Relaxed surfaces of AgAuTe4 (P2/c)

Miller indices refer to the conventional cell with roughly a = 8.9 Å, b = 4.5 Å, c = 10.2 Å, beta = 124.4°. A slab's termination, or an adsorbate's site, needn't be the most stable one. Unless it was free, the lattice is the bulk crystal's, which may come from another functional.

A (10-2) slab (4 Ag, 4 Au and 16 Te atoms), relaxed in r2SCAN with the first 8 atoms held:
24
Lattice="4.6195 0 0 0 14.9442 0 0 0 24.6469" pbc="T T F"
Te 2.484 1.686 12.323
Te 2.135 9.158 12.323
Te 4.107 5.336 12.394
Te 0.512 12.808 12.394
Ag 4.501 0.164 13.831
Au 2.31 3.9 13.831
Ag 0.118 7.636 13.831
Au 2.31 11.373 13.831
Te 0.595 5.272 7.414
Te 4.498 12.658 7.506
Te 2.517 1.57 7.581
Au 2.346 11.648 8.615
Ag 0.002 0.246 8.789
Au 2.516 4.005 8.768
Ag 0.229 7.54 9.024
Te 0.64 10.139 10.047
Te 2.551 6.295 10.204
Te 4.25 2.667 10.295
Te 2.04 14.184 10.431
Te 0.259 2.708 15.102
Te 2.002 13.751 15.061
Te 2.537 6.487 15.178
Te 4.012 10.129 15.55
Te 2.357 8.658 17.109

A (10-2) slab (4 Ag, 4 Au and 16 Te atoms), relaxed in r2SCAN with the first 15 atoms held:
24
Lattice="4.6195 0 0 0 14.9442 0 0 0 24.6469" pbc="T T F"
Te 0.595 5.272 6.164
Te 2.517 1.57 6.331
Te 4.498 12.658 6.256
Au 2.346 11.648 7.365
Ag 0.002 0.246 7.539
Au 2.516 4.005 7.518
Ag 0.229 7.54 7.774
Te 0.64 10.139 8.797
Te 4.25 2.667 9.045
Te 2.551 6.295 8.954
Te 2.04 14.184 9.181
Te 2.484 1.686 11.073
Te 4.107 5.336 11.144
Te 2.135 9.158 11.073
Te 0.512 12.808 11.144
Ag 4.517 0.321 12.632
Ag 0.17 7.862 12.627
Au 2.26 11.394 12.575
Au 2.457 3.954 12.822
Te 1.961 13.78 13.799
Te 0.307 2.813 13.945
Te 2.622 6.622 13.931
Te 3.981 10.293 14.363
Te 2.375 8.732 15.887

A (10-2) slab with O added as an adsorbate (8 Ag, 8 Au, 1 O and 32 Te atoms), relaxed in r2SCAN with the first 26 atoms held:
49
Lattice="9.239 0 0 0 14.9442 0 0 0 24.6469" pbc="T T F"
Te 2.357 8.658 6.288
Te 6.976 8.658 6.288
Te 4.012 10.129 7.847
Te 8.632 10.129 7.847
Te 2.537 6.487 8.219
Te 7.156 6.487 8.219
Te 0.259 2.708 8.295
Te 4.879 2.708 8.295
Te 2.002 13.751 8.336
Te 6.621 13.751 8.336
Ag 4.501 0.164 9.566
Ag 9.121 0.164 9.566
Au 2.31 3.9 9.566
Au 6.929 3.9 9.566
Ag 0.118 7.636 9.566
Ag 4.738 7.636 9.566
Au 2.31 11.373 9.566
Au 6.929 11.373 9.566
Te 4.107 5.336 11.003
Te 8.727 5.336 11.003
Te 0.512 12.808 11.003
Te 5.132 12.808 11.003
Te 2.484 1.686 11.073
Te 7.103 1.686 11.073
Te 2.135 9.158 11.073
Te 6.755 9.158 11.073
Te 2.106 14.128 12.93
Te 6.645 14.229 12.977
Te 4.262 2.667 13.086
Te 8.933 2.656 13.054
Te 7.158 6.242 13.214
Te 2.676 6.307 13.265
Te 0.684 10.08 13.333
Te 5.278 10.307 13.341
Ag 0.248 7.468 14.315
Ag 4.829 7.814 14.273
Ag 0.096 0.213 14.568
Ag 4.587 0.247 14.601
Au 2.526 11.503 14.627
Au 7.172 3.917 14.679
Au 2.56 4.001 14.663
Au 6.906 11.842 14.94
Te 7.192 1.445 15.785
Te 2.544 1.584 15.867
Te 0.55 5.189 15.944
Te 9.206 12.634 15.853
Te 4.476 12.697 15.948
O 5.307 6.599 16.016
Te 5.246 4.753 16.296

A (10-2) slab with O added as an adsorbate (8 Ag, 8 Au, 1 O and 32 Te atoms), relaxed in r2SCAN with the first 30 atoms held:
49
Lattice="9.239 0 0 0 14.9442 0 0 0 24.6469" pbc="T T F"
Te 0.595 5.272 6.164
Te 5.215 5.272 6.164
Te 2.517 1.57 6.331
Te 7.137 1.57 6.331
Te 4.498 12.658 6.256
Te 9.117 12.658 6.256
Au 2.346 11.648 7.365
Au 6.965 11.648 7.365
Ag 0.002 0.246 7.539
Ag 4.621 0.246 7.539
Au 2.516 4.005 7.518
Au 7.136 4.005 7.518
Ag 0.229 7.54 7.774
Ag 4.848 7.54 7.774
Te 0.64 10.139 8.797
Te 5.259 10.139 8.797
Te 4.25 2.667 9.045
Te 8.869 2.667 9.045
Te 2.551 6.295 8.954
Te 7.17 6.295 8.954
Te 2.04 14.184 9.181
Te 6.659 14.184 9.181
Te 2.484 1.686 11.073
Te 7.103 1.686 11.073
Te 4.107 5.336 11.144
Te 8.727 5.336 11.144
Te 2.135 9.158 11.073
Te 6.755 9.158 11.073
Te 0.512 12.808 11.144
Te 5.132 12.808 11.144
Ag 0.119 7.88 12.535
Ag 4.508 0.315 12.649
Ag 9.128 0.315 12.631
Au 2.234 11.396 12.601
Au 6.866 11.377 12.588
Ag 4.765 7.867 12.697
Au 7.104 3.933 12.849
Au 2.389 3.98 12.773
Te 1.98 13.827 13.795
Te 6.578 13.76 13.803
Te 4.917 2.835 13.917
Te 2.538 6.588 13.918
Te 7.227 6.659 13.936
Te 0.294 2.804 13.958
Te 8.849 10.432 14.215
Te 3.884 10.174 14.354
Te 1.893 8.737 15.803
Te 7.492 8.644 15.985
O 9.091 8.036 16.738

A (10-2) slab with O2H added as an adsorbate (8 Ag, 8 Au, 1 H, 2 O and 32 Te atoms), relaxed in r2SCAN with the first 26 atoms held:
51
Lattice="9.239 0 0 0 14.9442 0 0 0 24.6469" pbc="T T F"
Te 2.357 8.658 6.288
Te 6.976 8.658 6.288
Te 4.012 10.129 7.847
Te 8.632 10.129 7.847
Te 2.537 6.487 8.219
Te 7.156 6.487 8.219
Te 0.259 2.708 8.295
Te 4.879 2.708 8.295
Te 2.002 13.751 8.336
Te 6.621 13.751 8.336
Ag 4.501 0.164 9.566
Ag 9.121 0.164 9.566
Au 2.31 3.9 9.566
Au 6.929 3.9 9.566
Ag 0.118 7.636 9.566
Ag 4.738 7.636 9.566
Au 2.31 11.373 9.566
Au 6.929 11.373 9.566
Te 4.107 5.336 11.003
Te 8.727 5.336 11.003
Te 0.512 12.808 11.003
Te 5.132 12.808 11.003
Te 2.484 1.686 11.073
Te 7.103 1.686 11.073
Te 2.135 9.158 11.073
Te 6.755 9.158 11.073
Te 2.066 14.125 12.965
Te 6.63 14.176 12.964
Te 8.911 2.625 13.093
Te 4.2 2.672 13.145
Te 2.637 6.367 13.15
Te 7.18 6.228 13.25
Te 0.681 10.12 13.323
Te 5.256 10.16 13.423
Ag 0.207 7.531 14.308
Ag 4.899 7.573 14.51
Ag 0.022 0.213 14.584
Ag 4.606 0.247 14.638
Au 7.088 3.893 14.562
Au 2.56 11.461 14.625
Au 2.644 4.159 14.744
Au 6.86 11.776 14.949
Te 7.167 1.526 15.83
Te 2.533 1.647 15.826
Te 9.128 12.65 15.863
Te 5.288 5.195 16.02
Te 4.468 12.679 15.974
Te 1.007 5.658 16.277
O 2.917 7.857 16.375
H 2.452 8.624 16.745
O 2.418 6.774 17.206

A (10-2) slab with O2H added as an adsorbate (8 Ag, 8 Au, 1 H, 2 O and 32 Te atoms), relaxed in r2SCAN with the first 26 atoms held:
51
Lattice="9.239 0 0 0 14.9442 0 0 0 24.6469" pbc="T T F"
Te 2.357 8.658 6.288
Te 6.976 8.658 6.288
Te 4.012 10.129 7.847
Te 8.632 10.129 7.847
Te 2.537 6.487 8.219
Te 7.156 6.487 8.219
Te 0.259 2.708 8.295
Te 4.879 2.708 8.295
Te 2.002 13.751 8.336
Te 6.621 13.751 8.336
Ag 4.501 0.164 9.566
Ag 9.121 0.164 9.566
Au 2.31 3.9 9.566
Au 6.929 3.9 9.566
Ag 0.118 7.636 9.566
Ag 4.738 7.636 9.566
Au 2.31 11.373 9.566
Au 6.929 11.373 9.566
Te 4.107 5.336 11.003
Te 8.727 5.336 11.003
Te 0.512 12.808 11.003
Te 5.132 12.808 11.003
Te 2.484 1.686 11.073
Te 7.103 1.686 11.073
Te 2.135 9.158 11.073
Te 6.755 9.158 11.073
Te 2.098 14.112 12.939
Te 6.646 14.207 12.972
Te 4.23 2.632 13.101
Te 8.934 2.638 13.076
Te 2.615 6.238 13.274
Te 7.289 6.245 13.309
Te 0.694 10.113 13.336
Te 5.303 10.296 13.356
Ag 4.833 7.687 13.994
Ag 0.351 7.551 14.454
Ag 0.09 0.189 14.594
Ag 4.586 0.229 14.607
Au 7.167 3.878 14.631
Au 2.538 11.523 14.635
Au 2.537 3.96 14.668
Au 6.92 11.817 14.951
Te 7.194 1.451 15.833
Te 2.515 1.539 15.873
Te 9.197 12.629 15.895
Te 4.492 12.692 15.967
O 5.162 6.487 16.084
Te 0.993 5.485 16.223
Te 5.381 4.467 16.443
H 3.403 6.745 16.793
O 4.294 7.019 17.106

A (10-2) slab (8 Ag, 8 Au and 32 Te atoms), relaxed in r2SCAN with the first 26 atoms held:
48
Lattice="9.239 0 0 0 14.9442 0 0 0 24.6469" pbc="T T F"
Te 2.357 8.658 6.288
Te 6.976 8.658 6.288
Te 4.012 10.129 7.847
Te 8.632 10.129 7.847
Te 2.537 6.487 8.219
Te 7.156 6.487 8.219
Te 0.259 2.708 8.295
Te 4.879 2.708 8.295
Te 2.002 13.751 8.336
Te 6.621 13.751 8.336
Ag 4.501 0.164 9.566
Ag 9.121 0.164 9.566
Au 2.31 3.9 9.566
Au 6.929 3.9 9.566
Ag 0.118 7.636 9.566
Ag 4.738 7.636 9.566
Au 2.31 11.373 9.566
Au 6.929 11.373 9.566
Te 4.107 5.336 11.003
Te 8.727 5.336 11.003
Te 0.512 12.808 11.003
Te 5.132 12.808 11.003
Te 2.484 1.686 11.073
Te 7.103 1.686 11.073
Te 2.135 9.158 11.073
Te 6.755 9.158 11.073
Te 2.057 14.147 12.969
Te 6.647 14.184 12.963
Te 8.876 2.649 13.1
Te 4.237 2.665 13.11
Te 2.566 6.295 13.202
Te 7.176 6.292 13.193
Te 0.674 10.109 13.335
Te 5.244 10.155 13.396
Ag 0.239 7.526 14.376
Ag 4.852 7.546 14.388
Ag 0.01 0.225 14.594
Ag 4.616 0.254 14.62
Au 2.499 4.002 14.629
Au 7.15 3.999 14.629
Au 2.512 11.523 14.638
Au 6.871 11.743 14.904
Te 2.507 1.572 15.822
Te 7.148 1.557 15.808
Te 9.124 12.638 15.846
Te 4.482 12.686 15.945
Te 0.59 5.267 15.999
Te 5.228 5.266 15.985
